Relaxed structures: P63/mmc Cr2AlC(0001) on P42/n Nb3Si(100)

15 cells of Cr2AlC(0001) on 2 of Nb3Si(100), with [25-70] along [010]; the film is strained by +3.3% and −1.0% in the plane and −0.9% along its normal. The learned potential PET-MAD placed the film on the substrate, for up to three pairs of terminations. DFT then relaxed up to 6 Å on each side of the interface, with the rest of the substrate held and the rest of the film rigid, and the same atoms of each slab alone.

The interface (30 Al, 30 C, 60 Cr, 72 Nb and 24 Si atoms), relaxed in r2SCAN+rVV10:
216
Lattice="0 10.2065 0 -10.3842 0 0 0 0 40.32" pbc="T T F"
Nb -8.978 5.128 6.905
Nb -3.786 5.128 6.905
Si -6.375 5.225 7.164
Si -1.183 5.225 7.164
Nb -7.689 2.365 7.621
Nb -2.497 2.365 7.621
Nb -10.309 7.729 7.634
Nb -5.117 7.729 7.634
Si -6.549 9.987 7.993
Si -1.357 9.987 7.993
Nb -10.25 3.151 8.216
Nb -5.058 3.151 8.216
Nb -7.719 7.219 8.388
Nb -2.527 7.219 8.388
Nb -9.116 10.125 8.732
Nb -3.924 10.125 8.732
Nb -7.646 4.259 9.412
Nb -2.454 4.259 9.412
Nb -10.281 5.968 9.489
Nb -5.088 5.968 9.489
Nb -6.343 1.455 10.105
Nb -1.151 1.455 10.105
Si -8.898 2.072 10.069
Si -3.706 2.072 10.069
Nb -6.452 8.748 10.397
Nb -1.26 8.748 10.397
Si -9.047 8.114 10.457
Si -3.855 8.114 10.457
Nb -10.22 4.066 11.182
Nb -5.028 4.066 11.182
Nb -7.657 6.013 11.314
Nb -2.465 6.013 11.314
Nb -9.197 0.131 11.755
Nb -4.005 0.131 11.755
Nb -7.713 2.922 12.241
Nb -2.521 2.922 12.241
Si -6.645 0.287 12.4
Si -1.452 0.287 12.4
Nb -10.309 7.043 12.482
Nb -5.117 7.043 12.482
Nb -7.863 8.266 13.224
Nb -2.671 8.266 13.224
Si -6.336 4.817 13.306
Si -1.144 4.817 13.306
Nb -5.267 2.181 13.465
Nb -0.075 2.181 13.465
Nb -8.965 4.937 13.915
Nb -3.773 4.937 13.915
Nb -5.364 9.342 14.415
Nb -0.172 9.342 14.415
Nb -7.961 0.99 14.54
Nb -2.768 0.99 14.54
Si -9.241 7.202 15.118
Si -4.048 7.202 15.118
Nb -6.612 6.593 15.239
Nb -1.42 6.593 15.239
Nb -6.612 3.614 15.571
Nb -1.42 3.614 15.571
Si -9.241 3.005 15.691
Si -4.048 3.005 15.691
Nb -7.95 9.239 16.272
Nb -2.752 9.238 16.288
Nb -5.352 0.864 16.393
Nb -0.169 0.856 16.4
Nb -8.947 5.243 16.887
Nb -3.741 5.259 16.887
Nb -5.255 8.101 17.308
Nb -0.063 8.089 17.316
Si -6.295 5.404 17.508
Si -1.097 5.396 17.538
Nb -7.891 1.877 17.573
Nb -2.679 1.902 17.568
Nb -10.325 3.007 18.363
Nb -5.131 3.017 18.363
Si -6.619 9.983 18.419
Nb -7.676 7.387 18.492
Nb -2.485 7.386 18.471
Si -1.42 9.998 18.458
Nb -9.172 10.068 19.136
Nb -4.019 10.095 19.093
Nb -7.649 4.045 19.325
Nb -2.488 4.038 19.368
Nb -4.907 6.353 19.528
Nb -10.096 6.373 19.587
Nb -6.481 1.373 20.496
Nb -1.33 1.451 20.54
Si -9.053 1.975 20.586
Si -3.874 2.023 20.648
Nb -0.941 8.731 20.649
Nb -6.163 8.752 20.626
Nb -10.252 4.272 20.948
Si -3.568 8.34 20.932
Nb -5.295 4.145 20.968
Nb -7.45 5.999 21.022
Nb -2.411 5.992 20.978
Si -8.692 8.309 20.972
Cr -7.727 0.127 22.732
Cr -0.083 0.841 22.78
Cr -8.35 2.923 22.755
Cr -4.33 6.928 22.822
Cr -4.906 9.67 22.787
Cr -2.838 1.533 22.872
Cr -5.548 2.253 22.859
Cr -3.58 4.205 22.91
Cr -7.129 7.623 22.942
Cr -2.188 8.959 22.906
Cr -0.81 3.542 22.956
Cr -9.105 5.614 23.016
Cr -1.352 6.283 23.014
Cr -9.825 8.281 23.011
Cr -6.344 4.952 23.079
C -7.223 1.733 23.799
C -6.551 9.264 23.85
C -1.699 0.374 23.879
C -4.455 1.056 23.892
C -9.967 2.407 23.856
C -3.086 5.819 23.891
C -3.822 8.517 23.923
C -9.327 9.905 23.891
C -2.418 3.067 23.966
C -5.146 3.782 24.037
C -7.956 4.442 24.003
C -5.881 6.538 24.001
C -1.046 7.888 24.039
C -0.314 5.1 24.072
C -8.66 7.194 24.093
Cr -6.092 0.607 24.9
Cr -8.824 1.288 24.903
Cr -1.209 1.927 24.968
Cr -3.999 2.619 25.028
Cr -6.796 3.266 24.991
Cr -9.526 3.942 25.013
Cr -1.961 4.673 25.028
Cr -4.663 5.399 25.026
Cr -2.681 7.394 24.994
Cr -5.413 8.132 24.962
Cr -8.151 8.835 25.007
Cr -0.546 9.506 24.996
Cr -3.327 10.128 24.965
Cr -7.483 6.066 25.102
Cr -10.259 6.728 25.111
Al -7.662 0.166 27.068
Al -0.033 0.832 27.075
Al -2.811 1.476 27.076
Al -5.609 2.153 27.078
Al -8.37 2.834 27.082
Al -0.762 3.525 27.082
Al -3.527 4.215 27.096
Al -6.284 4.881 27.091
Al -9.073 5.551 27.11
Al -1.492 6.255 27.103
Al -4.234 6.965 27.087
Al -6.976 7.657 27.093
Al -9.742 8.332 27.094
Al -2.145 8.98 27.072
Al -4.916 9.679 27.062
Cr -6.086 0.601 29.154
Cr -8.855 1.281 29.154
Cr -1.24 1.961 29.154
Cr -4.009 2.642 29.154
Cr -6.778 3.322 29.154
Cr -9.547 4.003 29.154
Cr -1.932 4.683 29.154
Cr -4.702 5.364 29.154
Cr -7.471 6.044 29.154
Cr -10.24 6.724 29.154
Cr -2.625 7.405 29.154
Cr -5.394 8.085 29.154
Cr -8.163 8.766 29.154
Cr -0.548 9.446 29.154
Cr -3.317 10.127 29.154
C -1.709 0.378 30.223
C -4.478 1.058 30.223
C -7.248 1.739 30.223
C -10.017 2.419 30.223
C -2.402 3.099 30.223
C -5.171 3.78 30.223
C -7.94 4.46 30.223
C -0.325 5.141 30.223
C -3.094 5.821 30.223
C -5.863 6.502 30.223
C -8.632 7.182 30.223
C -1.017 7.863 30.223
C -3.786 8.543 30.223
C -6.555 9.223 30.223
C -9.324 9.904 30.223
Cr -7.717 0.153 31.267
Cr -0.101 0.834 31.267
Cr -2.87 1.514 31.267
Cr -5.64 2.195 31.267
Cr -8.409 2.875 31.267
Cr -0.794 3.556 31.267
Cr -3.563 4.236 31.267
Cr -6.332 4.917 31.267
Cr -9.101 5.597 31.267
Cr -1.486 6.277 31.267
Cr -4.255 6.958 31.267
Cr -7.024 7.638 31.267
Cr -9.793 8.319 31.267
Cr -2.178 8.999 31.267
Cr -4.947 9.68 31.267
Al -6.104 0.609 33.423
Al -8.873 1.289 33.423
Al -1.258 1.969 33.423
Al -4.027 2.65 33.423
Al -6.796 3.33 33.423
Al -9.565 4.011 33.423
Al -1.95 4.691 33.423
Al -4.719 5.372 33.423
Al -7.489 6.052 33.423
Al -10.258 6.732 33.423
Al -2.643 7.413 33.423
Al -5.412 8.093 33.423
Al -8.181 8.774 33.423
Al -0.566 9.454 33.423
Al -3.335 10.135 33.423

The strained slab of P63/mmc Cr2AlC(0001) alone (30 Al, 30 C and 60 Cr atoms), relaxed in r2SCAN+rVV10:
120
Lattice="0 10.2065 0 -10.3842 0 0 0 0 24" pbc="T T F"
Cr -7.675 0.103 6.775
Cr -0.06 0.783 6.775
Cr -2.83 1.463 6.775
Cr -5.599 2.144 6.776
Cr -8.368 2.825 6.775
Cr -0.752 3.505 6.776
Cr -3.522 4.185 6.776
Cr -6.291 4.866 6.775
Cr -9.06 5.546 6.776
Cr -1.445 6.227 6.776
Cr -4.214 6.907 6.776
Cr -6.983 7.587 6.775
Cr -9.752 8.268 6.775
Cr -2.137 8.948 6.776
Cr -4.906 9.629 6.776
C -1.67 0.327 7.764
C -4.439 1.008 7.764
C -7.209 1.688 7.764
C -9.978 2.368 7.764
C -2.362 3.049 7.763
C -5.132 3.729 7.764
C -7.901 4.41 7.764
C -0.286 5.09 7.764
C -3.055 5.77 7.764
C -5.824 6.451 7.764
C -8.593 7.131 7.763
C -0.978 7.812 7.764
C -3.747 8.492 7.764
C -6.516 9.172 7.764
C -9.286 9.853 7.764
Cr -6.058 0.554 8.84
Cr -8.827 1.234 8.84
Cr -1.212 1.915 8.84
Cr -3.981 2.595 8.84
Cr -6.75 3.276 8.84
Cr -9.519 3.956 8.84
Cr -1.904 4.636 8.84
Cr -4.673 5.317 8.84
Cr -7.442 5.997 8.84
Cr -10.211 6.678 8.84
Cr -2.596 7.358 8.84
Cr -5.365 8.039 8.84
Cr -8.134 8.719 8.84
Cr -0.519 9.399 8.84
Cr -3.288 10.08 8.84
Al -7.645 0.087 10.92
Al -0.03 0.767 10.92
Al -2.799 1.448 10.92
Al -5.568 2.128 10.92
Al -8.337 2.808 10.92
Al -0.722 3.489 10.92
Al -3.491 4.17 10.92
Al -6.261 4.85 10.92
Al -9.029 5.53 10.92
Al -1.414 6.211 10.92
Al -4.184 6.891 10.92
Al -6.953 7.572 10.92
Al -9.722 8.252 10.92
Al -2.107 8.932 10.92
Al -4.876 9.613 10.92
Cr -6.051 0.55 12.991
Cr -8.82 1.23 12.991
Cr -1.205 1.911 12.991
Cr -3.974 2.591 12.991
Cr -6.743 3.272 12.991
Cr -9.512 3.952 12.991
Cr -1.897 4.632 12.991
Cr -4.667 5.313 12.991
Cr -7.436 5.993 12.991
Cr -10.205 6.674 12.991
Cr -2.59 7.354 12.991
Cr -5.359 8.035 12.991
Cr -8.128 8.715 12.991
Cr -0.513 9.395 12.991
Cr -3.282 10.076 12.991
C -1.674 0.327 14.06
C -4.443 1.008 14.06
C -7.213 1.688 14.06
C -9.982 2.368 14.06
C -2.367 3.049 14.06
C -5.136 3.729 14.06
C -7.905 4.41 14.06
C -0.29 5.09 14.06
C -3.059 5.771 14.06
C -5.828 6.451 14.06
C -8.597 7.131 14.06
C -0.982 7.812 14.06
C -3.751 8.492 14.06
C -6.52 9.173 14.06
C -9.289 9.853 14.06
Cr -7.682 0.103 15.104
Cr -0.066 0.783 15.104
Cr -2.836 1.464 15.104
Cr -5.605 2.144 15.104
Cr -8.374 2.824 15.104
Cr -0.759 3.505 15.104
Cr -3.528 4.185 15.104
Cr -6.297 4.866 15.104
Cr -9.066 5.546 15.104
Cr -1.451 6.227 15.104
Cr -4.22 6.907 15.104
Cr -6.989 7.587 15.104
Cr -9.758 8.268 15.104
Cr -2.143 8.948 15.104
Cr -4.912 9.629 15.104
Al -6.069 0.558 17.26
Al -8.838 1.238 17.26
Al -1.223 1.919 17.26
Al -3.992 2.599 17.26
Al -6.761 3.279 17.26
Al -9.53 3.96 17.26
Al -1.915 4.64 17.26
Al -4.684 5.321 17.26
Al -7.454 6.001 17.26
Al -10.223 6.682 17.26
Al -2.608 7.362 17.26
Al -5.377 8.043 17.26
Al -8.146 8.723 17.26
Al -0.531 9.403 17.26
Al -3.3 10.084 17.26

The interface (30 Al, 30 C, 60 Cr, 72 Nb and 24 Si atoms), relaxed in r2SCAN+rVV10:
216
Lattice="0 10.2065 0 -10.3842 0 0 0 0 40.32" pbc="T T F"
Nb -5.397 9.158 7.038
Nb -0.205 9.158 7.038
Nb -7.88 1.026 7.136
Nb -2.688 1.026 7.136
Si -9.013 7.131 7.387
Si -3.821 7.131 7.387
Nb -6.378 6.682 7.585
Nb -1.186 6.682 7.585
Si -9.329 3.021 7.911
Si -4.137 3.021 7.911
Nb -6.716 3.577 8.068
Nb -1.524 3.577 8.068
Nb -7.935 9.243 8.606
Nb -2.743 9.243 8.606
Nb -5.326 0.808 8.729
Nb -0.134 0.808 8.729
Nb -8.963 5.234 9.133
Nb -3.771 5.234 9.133
Nb -5.237 7.991 9.684
Nb -0.045 7.991 9.684
Si -6.326 5.416 9.805
Si -1.134 5.416 9.805
Nb -7.862 1.947 9.902
Nb -2.67 1.947 9.902
Nb -10.318 3.165 10.63
Nb -5.126 3.165 10.63
Si -6.618 9.918 10.743
Si -1.426 9.918 10.743
Nb -7.72 7.284 10.866
Nb -2.528 7.284 10.866
Nb -9.185 10.045 11.343
Nb -3.993 10.045 11.343
Nb -7.622 4.248 11.8
Nb -2.43 4.248 11.8
Nb -10.212 6.093 11.946
Nb -5.02 6.093 11.946
Si -8.932 2.099 12.524
Si -3.74 2.099 12.524
Nb -6.369 1.49 12.645
Nb -1.176 1.49 12.645
Nb -6.369 8.717 12.977
Nb -1.176 8.717 12.977
Si -8.932 8.108 13.097
Si -3.74 8.108 13.097
Nb -10.212 4.114 13.675
Nb -5.02 4.114 13.675
Nb -7.616 5.968 13.8
Nb -2.424 5.968 13.8
Nb -9.208 0.166 14.3
Nb -4.016 0.166 14.3
Nb -7.713 2.922 14.751
Nb -2.521 2.922 14.751
Si -6.645 0.287 14.909
Si -1.452 0.287 14.909
Nb -10.309 7.043 14.992
Nb -5.117 7.043 14.992
Nb -7.863 8.266 15.733
Nb -2.671 8.266 15.733
Si -6.336 4.817 15.816
Si -1.144 4.817 15.816
Nb -5.267 2.181 15.974
Nb -0.075 2.181 15.974
Nb -8.967 4.925 16.46
Nb -3.784 4.945 16.525
Nb -0.178 9.257 16.835
Nb -5.354 9.243 16.874
Nb -7.973 1.115 16.982
Nb -2.78 1.105 16.996
Si -9.169 7.161 17.678
Nb -1.409 6.492 17.84
Nb -6.587 6.519 17.892
Si -3.992 7.138 17.891
Nb -6.621 3.688 18.09
Nb -1.425 3.704 18.148
Si -9.252 3.042 18.22
Si -4.038 3.042 18.274
Nb -2.744 9.333 18.583
Nb -7.931 9.362 18.593
Nb -5.424 0.87 18.685
Nb -0.287 0.882 18.655
Nb -9.059 5.233 19.485
Nb -0.148 8.05 19.701
Nb -3.896 5.116 19.823
Nb -5.457 7.982 20.01
Nb -2.604 2.136 20.358
Nb -7.854 2.585 20.415
Si -6.493 5.264 20.391
Si -1.132 5.391 20.451
Nb -2.74 7.456 20.536
Nb -8.088 7.674 20.545
Nb -5.228 2.737 20.683
Nb -0.098 2.924 20.656
Nb -9.498 0.147 20.869
Si -6.84 0.059 20.916
Si -1.643 9.783 20.935
Nb -4.24 10.064 20.974
Cr -9.867 5.107 22.626
Cr -4.175 3.783 22.744
Cr -7.046 4.416 22.675
Cr -2.21 5.851 22.699
Cr -4.921 6.507 22.654
Cr -0.144 7.97 22.689
Cr -6.362 1.672 22.837
Cr -9.13 2.355 22.847
Cr -0.791 0.466 22.924
Cr -3.525 1.119 22.897
Cr -1.526 3.115 22.857
Cr -7.68 7.198 22.866
Cr -2.9 8.642 22.874
Cr -5.696 9.218 22.885
Cr -8.366 9.912 22.925
C -5.858 3.337 23.75
C -8.657 4.023 23.725
C -9.369 6.738 23.677
C -1.025 4.729 23.782
C -3.797 5.401 23.761
C -6.53 6.006 23.759
C -1.708 7.427 23.768
C -4.498 8.065 23.833
C -5.179 0.609 23.915
C -7.941 1.286 23.949
C -0.343 2.028 23.945
C -3.106 2.704 23.939
C -10.041 9.449 23.882
C -7.252 8.727 23.968
C -2.403 10.181 23.978
Cr -5.412 4.906 24.821
Cr -8.215 5.575 24.796
Cr -0.548 6.302 24.798
Cr -4.742 2.232 24.905
Cr -7.472 2.919 24.869
Cr -10.235 3.632 24.883
Cr -2.638 4.318 24.898
Cr -3.327 6.946 24.85
Cr -6.063 7.573 24.913
Cr -8.907 8.266 24.897
Cr -1.246 8.989 24.929
Cr -6.77 0.147 24.999
Cr -9.562 0.844 24.974
Cr -1.943 1.571 25
Cr -4.036 9.672 24.955
Al -0.773 0.368 27.007
Al -3.564 1.064 27
Al -6.307 1.765 26.992
Al -9.059 2.448 26.978
Al -1.439 3.14 26.99
Al -4.226 3.787 26.975
Al -6.992 4.474 26.95
Al -9.751 5.164 26.959
Al -2.125 5.842 26.968
Al -4.895 6.467 26.968
Al -7.692 7.149 26.969
Al -0.078 7.838 26.98
Al -2.846 8.523 26.985
Al -5.605 9.188 27.003
Al -8.395 9.875 26.995
Cr -6.787 0.16 29.05
Cr -9.556 0.841 29.05
Cr -1.941 1.521 29.05
Cr -4.71 2.202 29.05
Cr -7.479 2.882 29.05
Cr -10.248 3.563 29.05
Cr -2.633 4.243 29.05
Cr -5.402 4.923 29.05
Cr -8.171 5.604 29.05
Cr -0.556 6.284 29.05
Cr -3.325 6.965 29.05
Cr -6.094 7.645 29.05
Cr -8.863 8.326 29.05
Cr -1.248 9.006 29.05
Cr -4.017 9.687 29.05
C -5.179 0.618 30.119
C -7.948 1.298 30.119
C -0.333 1.979 30.119
C -3.102 2.659 30.119
C -5.871 3.34 30.119
C -8.64 4.02 30.119
C -1.025 4.701 30.119
C -3.794 5.381 30.119
C -6.564 6.061 30.119
C -9.333 6.742 30.119
C -1.718 7.422 30.119
C -4.487 8.103 30.119
C -7.256 8.783 30.119
C -10.025 9.464 30.119
C -2.41 10.144 30.119
Cr -0.802 0.394 31.163
Cr -3.571 1.074 31.163
Cr -6.34 1.755 31.163
Cr -9.109 2.435 31.163
Cr -1.494 3.115 31.163
Cr -4.263 3.796 31.163
Cr -7.032 4.476 31.163
Cr -9.802 5.157 31.163
Cr -2.186 5.837 31.163
Cr -4.955 6.518 31.163
Cr -7.725 7.198 31.163
Cr -0.11 7.878 31.163
Cr -2.879 8.559 31.163
Cr -5.648 9.239 31.163
Cr -8.417 9.92 31.163
Al -6.804 0.168 33.319
Al -9.574 0.849 33.319
Al -1.958 1.529 33.319
Al -4.728 2.21 33.319
Al -7.497 2.89 33.319
Al -10.266 3.571 33.319
Al -2.651 4.251 33.319
Al -5.42 4.931 33.319
Al -8.189 5.612 33.319
Al -0.574 6.292 33.319
Al -3.343 6.973 33.319
Al -6.112 7.653 33.319
Al -8.881 8.334 33.319
Al -1.266 9.014 33.319
Al -4.035 9.694 33.319

The interface (30 Al, 30 C, 60 Cr, 72 Nb and 24 Si atoms), relaxed in r2SCAN+rVV10:
216
Lattice="0 10.2065 0 -10.3842 0 0 0 0 40.32" pbc="T T F"
Nb -7.636 2.009 6.788
Nb -2.444 2.009 6.788
Si -6.551 9.774 7.132
Si -1.359 9.774 7.132
Nb -10.3 3.524 7.309
Nb -5.108 3.524 7.309
Nb -7.572 7.163 7.615
Nb -2.38 7.163 7.615
Nb -9.1 9.966 7.835
Nb -3.908 9.966 7.835
Nb -7.609 4.218 8.385
Nb -2.417 4.218 8.385
Nb -10.273 6.196 8.452
Nb -5.081 6.196 8.452
Si -9.007 2.075 9.022
Si -3.814 2.075 9.022
Nb -6.424 1.449 9.093
Nb -1.232 1.449 9.093
Nb -6.392 8.712 9.537
Nb -1.199 8.712 9.537
Si -8.942 8.094 9.632
Si -3.75 8.094 9.632
Nb -10.221 4.125 10.204
Nb -5.029 4.125 10.204
Nb -7.628 5.949 10.333
Nb -2.436 5.949 10.333
Nb -9.171 0.168 10.781
Nb -3.979 0.168 10.781
Nb -7.724 2.913 11.272
Nb -2.532 2.913 11.272
Si -6.626 0.296 11.433
Si -1.434 0.296 11.433
Nb -10.308 7.037 11.545
Nb -5.116 7.037 11.545
Si -6.336 4.817 12.344
Si -1.144 4.817 12.344
Nb -7.863 8.266 12.262
Nb -2.671 8.266 12.262
Nb -5.267 2.181 12.503
Nb -0.075 2.181 12.503
Nb -8.965 4.937 12.953
Nb -3.773 4.937 12.953
Nb -5.364 9.342 13.453
Nb -0.172 9.342 13.453
Nb -7.961 0.99 13.578
Nb -2.768 0.99 13.578
Si -9.241 7.202 14.156
Si -4.048 7.202 14.156
Nb -6.612 6.593 14.277
Nb -1.42 6.593 14.277
Nb -6.612 3.614 14.608
Nb -1.42 3.614 14.608
Si -9.241 3.005 14.729
Si -4.048 3.005 14.729
Nb -7.961 9.217 15.307
Nb -2.768 9.217 15.307
Nb -5.364 0.865 15.432
Nb -0.172 0.865 15.432
Nb -8.965 5.269 15.932
Nb -3.773 5.269 15.932
Nb -5.246 7.982 16.372
Nb -0.043 7.993 16.367
Nb -7.879 1.812 16.541
Nb -2.663 1.815 16.522
Si -6.324 5.502 16.559
Si -1.118 5.521 16.561
Nb -5.135 3.264 17.232
Nb -10.312 3.28 17.254
Si -6.661 9.731 17.49
Si -1.446 9.743 17.485
Nb -7.714 7.302 17.811
Nb -2.522 7.314 17.828
Nb -9.2 9.778 18.238
Nb -4.005 9.79 18.189
Nb -2.447 4.327 18.408
Nb -7.648 4.34 18.454
Nb -4.997 6.106 18.768
Nb -10.142 6.2 18.751
Nb -6.341 1.509 18.932
Si -3.694 2.11 18.942
Nb -1.143 1.512 18.959
Si -8.908 2.112 18.998
Nb -6.427 8.845 20.1
Nb -1.287 8.876 20.082
Si -3.887 8.032 20.38
Nb -5.115 3.664 20.545
Nb -10.29 3.842 20.551
Nb -7.14 6.076 20.647
Nb -1.987 6.182 20.616
Si -9.072 8.04 20.592
Nb -8.863 0.478 20.947
Nb -3.638 0.471 20.862
Nb -7.74 3.24 21.028
Nb -2.504 3.385 20.957
Si -6.123 1.057 21.329
Si -1.029 1.147 21.38
Cr -8.627 6.073 22.812
Cr -5.866 6.841 22.827
Cr -3.069 7.54 22.809
Cr -0.284 8.227 22.814
Cr -7.928 8.902 22.846
Cr -1.05 5.336 22.92
Cr -5.185 9.598 22.942
Cr -4.53 2.082 23.035
Cr -3.777 4.732 22.952
Cr -2.355 0.086 23.09
Cr -9.342 3.341 23.114
Cr -6.525 4.102 23.054
Cr -10.041 0.748 23.236
Cr -7.323 1.42 23.218
Cr -1.64 2.696 23.179
C -10.254 6.599 23.821
C -2.624 5.936 23.916
C -7.47 7.263 23.851
C -4.685 7.972 23.896
C -1.916 8.621 23.911
C -8.178 4.571 24.02
C -5.374 5.286 23.981
C -9.538 9.278 23.999
C -4.028 0.489 24.06
C -3.327 3.209 24.072
C -6.789 9.982 24.051
C -6.091 2.537 24.151
C -0.538 3.883 24.156
C -1.264 1.138 24.306
C -8.889 1.841 24.277
Cr -7.014 5.75 25.009
Cr -4.215 6.417 24.991
Cr -1.447 7.053 24.957
Cr -9.072 7.684 24.959
Cr -6.32 8.375 25
Cr -3.556 9.052 25.031
Cr -5.62 0.901 25.145
Cr -4.917 3.706 25.121
Cr -2.182 4.39 25.101
Cr -9.769 5.094 25.059
Cr -0.771 9.658 25.12
Cr -8.386 0.157 25.153
Cr -2.917 1.621 25.17
Cr -7.697 3.028 25.192
Cr -0.098 2.317 25.284
Al -5.81 6.851 27.136
Al -3.033 7.52 27.134
Al -2.378 0.01 27.177
Al -9.981 0.661 27.209
Al -7.224 1.382 27.194
Al -4.477 2.093 27.195
Al -1.734 2.795 27.211
Al -9.289 3.499 27.211
Al -6.511 4.166 27.183
Al -3.755 4.842 27.169
Al -0.982 5.503 27.156
Al -8.585 6.175 27.151
Al -0.266 8.153 27.151
Al -7.888 8.831 27.158
Al -5.129 9.531 27.155
Cr -8.393 0.255 29.241
Cr -5.624 0.936 29.241
Cr -2.855 1.616 29.241
Cr -0.086 2.297 29.241
Cr -7.701 2.977 29.241
Cr -4.932 3.658 29.241
Cr -2.162 4.338 29.241
Cr -9.777 5.018 29.241
Cr -7.008 5.699 29.241
Cr -4.239 6.379 29.241
Cr -1.47 7.06 29.241
Cr -9.085 7.74 29.241
Cr -6.316 8.421 29.241
Cr -3.547 9.101 29.241
Cr -0.778 9.781 29.241
C -4.016 0.478 30.31
C -1.247 1.159 30.31
C -8.862 1.839 30.31
C -6.093 2.519 30.31
C -3.324 3.2 30.31
C -0.555 3.88 30.31
C -8.17 4.561 30.31
C -5.401 5.241 30.31
C -2.632 5.922 30.31
C -10.247 6.602 30.31
C -7.478 7.282 30.31
C -4.708 7.963 30.31
C -1.939 8.643 30.31
C -9.554 9.324 30.31
C -6.785 10.004 30.31
Cr -2.408 0.022 31.355
Cr -10.023 0.702 31.355
Cr -7.254 1.383 31.355
Cr -4.485 2.063 31.355
Cr -1.716 2.744 31.355
Cr -9.331 3.424 31.355
Cr -6.562 4.105 31.355
Cr -3.793 4.785 31.355
Cr -1.024 5.465 31.355
Cr -8.639 6.146 31.355
Cr -5.87 6.826 31.355
Cr -3.101 7.507 31.355
Cr -0.331 8.187 31.355
Cr -7.946 8.868 31.355
Cr -5.177 9.548 31.355
Al -8.411 0.247 33.51
Al -5.642 0.928 33.51
Al -2.873 1.608 33.51
Al -0.103 2.289 33.51
Al -7.718 2.969 33.51
Al -4.949 3.65 33.51
Al -2.18 4.33 33.51
Al -9.795 5.011 33.51
Al -7.026 5.691 33.51
Al -4.257 6.371 33.51
Al -1.488 7.052 33.51
Al -9.103 7.732 33.51
Al -6.334 8.413 33.51
Al -3.565 9.093 33.51
Al -0.796 9.774 33.51
